Relaxed crystal structures

HfMoRu (P-3m1), relaxed in r2SCAN:
{"group": "P-3m1", "cell": {"a": 4.573, "c": 5.432}, "sites": [["Hf", "2d", "1/3", "2/3", 0.1686], ["Mo", "1a", 0, 0, 0], ["Mo", "1b", 0, 0, 0.5], ["Ru", "2d", "1/3", "2/3", 0.659]]}

HfMoRu (Cmcm), relaxed in r2SCAN:
{"group": "Cmcm", "cell": {"a": 5.017, "b": 9.201, "c": 8.832}, "sites": [["Hf", "8f", 0, 0.337, 0.0644], ["Ru", "4a", 0, 0, 0], ["Ru", "4c", 0, 0.8232, 0.25], ["Mo", "8g", 0.252, 0.0822, 0.25]]}

HfMoRu (P4mm), relaxed in r2SCAN:
{"group": "P4mm", "cell": {"a": 3.197, "c": 9.666}, "sites": [["Hf", "1a", 0, 0, 0], ["Ru", "1b", 0.5, 0.5, 0.1695], ["Hf", "1a", 0, 0, 0.336], ["Ru", "1b", 0.5, 0.5, 0.5018], ["Mo", "1a", 0, 0, 0.6704], ["Mo", "1b", 0.5, 0.5, 0.8192]]}

HfMoRu (Pmma), relaxed in r2SCAN:
{"group": "Pmma", "cell": {"a": 4.505, "b": 3.202, "c": 13.682}, "sites": [["Hf", "2e", 0.25, 0, 0.0847], ["Ru", "2f", 0.25, 0.5, 0.9165], ["Hf", "2e", 0.25, 0, 0.7472], ["Ru", "2f", 0.25, 0.5, 0.2538], ["Mo", "2e", 0.25, 0, 0.4214], ["Mo", "2f", 0.25, 0.5, 0.5777]]}

HfMoRu (Pnma), relaxed in r2SCAN:
{"group": "Pnma", "cell": {"a": 6.725, "b": 4.249, "c": 7.447}, "sites": [["Hf", "4c", 0.0097, 0.25, 0.6809], ["Mo", "4c", 0.1535, 0.25, 0.0795], ["Ru", "4c", 0.7854, 0.25, 0.0945]]}

HfMoRu (Cmmm), relaxed in r2SCAN:
{"group": "Cmmm", "cell": {"a": 176.93, "b": 4.524, "c": 3.203}, "sites": [["Mo", "2a", 0, 0, 0], ["Mo", "2c", 0.5, 0, 0.5], ["Mo", "4g", 0.4876, 0, 0], ["Mo", "4h", 0.0124, 0, 0.5], ["Mo", "4g", 0.0249, 0, 0], ["Mo", "4h", 0.4752, 0, 0.5], ["Mo", "4g", 0.4627, 0, 0], ["Mo", "4h", 0.0372, 0, 0.5], ["Mo", "4g", 0.0497, 0, 0], ["Mo", "4h", 0.4504, 0, 0.5], ["Mo", "4g", 0.4378, 0, 0], ["Mo", "4h", 0.062, 0, 0.5], ["Mo", "4g", 0.0745, 0, 0], ["Mo", "4h", 0.4258, 0, 0.5], ["Hf", "4g", 0.4125, 0, 0], ["Ru", "4h", 0.0873, 0, 0.5], ["Hf", "4g", 0.1004, 0, 0], ["Ru", "4h", 0.3996, 0, 0.5], ["Hf", "4g", 0.3866, 0, 0], ["Ru", "4h", 0.1134, 0, 0.5], ["Hf", "4g", 0.1264, 0, 0], ["Ru", "4h", 0.3736, 0, 0.5], ["Hf", "4g", 0.3606, 0, 0], ["Ru", "4h", 0.1394, 0, 0.5], ["Hf", "4g", 0.1524, 0, 0], ["Ru", "4h", 0.3475, 0, 0.5], ["Hf", "4g", 0.3345, 0, 0], ["Ru", "4h", 0.1655, 0, 0.5], ["Hf", "4g", 0.1785, 0, 0], ["Ru", "4h", 0.3215, 0, 0.5], ["Hf", "4g", 0.3085, 0, 0], ["Ru", "4h", 0.1915, 0, 0.5], ["Hf", "4g", 0.2045, 0, 0], ["Ru", "4h", 0.2955, 0, 0.5], ["Hf", "4g", 0.2825, 0, 0], ["Ru", "4h", 0.2175, 0, 0.5], ["Hf", "4g", 0.2305, 0, 0], ["Ru", "4h", 0.2695, 0, 0.5], ["Hf", "4g", 0.2565, 0, 0], ["Ru", "4h", 0.2435, 0, 0.5]]}

HfMoRu (P4mm), relaxed in r2SCAN:
{"group": "P4mm", "cell": {"a": 3.201, "c": 125.021}, "sites": [["Hf", "1a", 0, 0, 0], ["Ru", "1b", 0.5, 0.5, 0.0131], ["Hf", "1a", 0, 0, 0.026], ["Ru", "1b", 0.5, 0.5, 0.0391], ["Hf", "1a", 0, 0, 0.052], ["Ru", "1b", 0.5, 0.5, 0.065], ["Hf", "1a", 0, 0, 0.078], ["Ru", "1b", 0.5, 0.5, 0.091], ["Hf", "1a", 0, 0, 0.104], ["Ru", "1b", 0.5, 0.5, 0.117], ["Hf", "1a", 0, 0, 0.13], ["Ru", "1b", 0.5, 0.5, 0.143], ["Hf", "1a", 0, 0, 0.1559], ["Ru", "1b", 0.5, 0.5, 0.1689], ["Hf", "1a", 0, 0, 0.1819], ["Ru", "1b", 0.5, 0.5, 0.1949], ["Hf", "1a", 0, 0, 0.2079], ["Ru", "1b", 0.5, 0.5, 0.2209], ["Hf", "1a", 0, 0, 0.2339], ["Ru", "1b", 0.5, 0.5, 0.2468], ["Hf", "1a", 0, 0, 0.2598], ["Ru", "1b", 0.5, 0.5, 0.2728], ["Hf", "1a", 0, 0, 0.2858], ["Ru", "1b", 0.5, 0.5, 0.2988], ["Hf", "1a", 0, 0, 0.3118], ["Ru", "1b", 0.5, 0.5, 0.3248], ["Hf", "1a", 0, 0, 0.3377], ["Ru", "1b", 0.5, 0.5, 0.3507], ["Hf", "1a", 0, 0, 0.3637], ["Ru", "1b", 0.5, 0.5, 0.3767], ["Hf", "1a", 0, 0, 0.3897], ["Ru", "1b", 0.5, 0.5, 0.4027], ["Hf", "1a", 0, 0, 0.4156], ["Ru", "1b", 0.5, 0.5, 0.4286], ["Hf", "1a", 0, 0, 0.4416], ["Ru", "1b", 0.5, 0.5, 0.4546], ["Hf", "1a", 0, 0, 0.4676], ["Ru", "1b", 0.5, 0.5, 0.4806], ["Hf", "1a", 0, 0, 0.4935], ["Ru", "1b", 0.5, 0.5, 0.5065], ["Hf", "1a", 0, 0, 0.5195], ["Ru", "1b", 0.5, 0.5, 0.5325], ["Hf", "1a", 0, 0, 0.5455], ["Ru", "1b", 0.5, 0.5, 0.5585], ["Hf", "1a", 0, 0, 0.5715], ["Ru", "1b", 0.5, 0.5, 0.5844], ["Hf", "1a", 0, 0, 0.5974], ["Ru", "1b", 0.5, 0.5, 0.6104], ["Hf", "1a", 0, 0, 0.6234], ["Ru", "1b", 0.5, 0.5, 0.6364], ["Hf", "1a", 0, 0, 0.6494], ["Ru", "1b", 0.5, 0.5, 0.6621], ["Mo", "1a", 0, 0, 0.6751], ["Mo", "1b", 0.5, 0.5, 0.6868], ["Mo", "1a", 0, 0, 0.6994], ["Mo", "1b", 0.5, 0.5, 0.7118], ["Mo", "1a", 0, 0, 0.7244], ["Mo", "1b", 0.5, 0.5, 0.7368], ["Mo", "1a", 0, 0, 0.7493], ["Mo", "1b", 0.5, 0.5, 0.7617], ["Mo", "1a", 0, 0, 0.7742], ["Mo", "1b", 0.5, 0.5, 0.7866], ["Mo", "1a", 0, 0, 0.7991], ["Mo", "1b", 0.5, 0.5, 0.8116], ["Mo", "1a", 0, 0, 0.8241], ["Mo", "1b", 0.5, 0.5, 0.8365], ["Mo", "1a", 0, 0, 0.849], ["Mo", "1b", 0.5, 0.5, 0.8614], ["Mo", "1a", 0, 0, 0.874], ["Mo", "1b", 0.5, 0.5, 0.8863], ["Mo", "1a", 0, 0, 0.8989], ["Mo", "1b", 0.5, 0.5, 0.9113], ["Mo", "1a", 0, 0, 0.9239], ["Mo", "1b", 0.5, 0.5, 0.9362], ["Mo", "1a", 0, 0, 0.9489], ["Mo", "1b", 0.5, 0.5, 0.9611], ["Mo", "1a", 0, 0, 0.974], ["Mo", "1b", 0.5, 0.5, 0.9859]]}

HfMoRu (P2/m), relaxed in r2SCAN:
{"group": "P2/m", "cell": {"a": 9.086, "b": 3.196, "c": 7.179, "beta": 108.74}, "sites": [["Mo", "2m", 0.1584, 0, 0.1589], ["Mo", "2n", 0.9206, 0.5, 0.157], ["Ru", "2n", 0.412, 0.5, 0.1664], ["Hf", "2m", 0.6654, 0, 0.1657], ["Hf", "1c", 0, 0, 0.5], ["Hf", "1g", 0.5, 0, 0.5], ["Ru", "2n", 0.2494, 0.5, 0.4934]]}

HfMoRu (P4mm), relaxed in r2SCAN:
{"group": "P4mm", "cell": {"a": 3.201, "c": 19.276}, "sites": [["Hf", "1a", 0, 0, 0], ["Ru", "1b", 0.5, 0.5, 0.0853], ["Hf", "1a", 0, 0, 0.1682], ["Ru", "1b", 0.5, 0.5, 0.2534], ["Hf", "1a", 0, 0, 0.3372], ["Ru", "1b", 0.5, 0.5, 0.4214], ["Hf", "1a", 0, 0, 0.5062], ["Ru", "1b", 0.5, 0.5, 0.5879], ["Mo", "1a", 0, 0, 0.6731], ["Mo", "1b", 0.5, 0.5, 0.7477], ["Mo", "1a", 0, 0, 0.8328], ["Mo", "1b", 0.5, 0.5, 0.9088]]}

HfMoRu (P21/m), relaxed in r2SCAN:
{"group": "P2_1/m", "cell": {"a": 5.534, "b": 4.53, "c": 31.494, "beta": 90.09}, "sites": [["Hf", "2e", 0.0006, 0.25, 0.4367], ["Hf", "2e", 0.0088, 0.25, 0.1845], ["Hf", "2e", 0.3335, 0.25, 0.775], ["Hf", "2e", 0.3332, 0.25, 0.5211], ["Hf", "2e", 0.337, 0.25, 0.2678], ["Hf", "2e", 0.6658, 0.25, 0.6055], ["Hf", "2e", 0.6686, 0.25, 0.3523], ["Hf", "2e", 0.9983, 0.25, 0.6903], ["Mo", "2e", 0.0015, 0.25, 0.9398], ["Mo", "2e", 0.1648, 0.25, 0.8608], ["Mo", "2e", 0.1763, 0.25, 0.1003], ["Mo", "2e", 0.3362, 0.25, 0.0209], ["Mo", "2e", 0.501, 0.25, 0.9398], ["Mo", "2e", 0.6631, 0.25, 0.8605], ["Mo", "2e", 0.6766, 0.25, 0.1012], ["Mo", "2e", 0.8346, 0.25, 0.0207], ["Ru", "2e", 0.1654, 0.25, 0.6056], ["Ru", "2e", 0.1684, 0.25, 0.3521], ["Ru", "2e", 0.4981, 0.25, 0.69], ["Ru", "2e", 0.5006, 0.25, 0.4366], ["Ru", "2e", 0.5061, 0.25, 0.1829], ["Ru", "2e", 0.8295, 0.25, 0.775], ["Ru", "2e", 0.8331, 0.25, 0.5211], ["Ru", "2e", 0.8361, 0.25, 0.268]]}
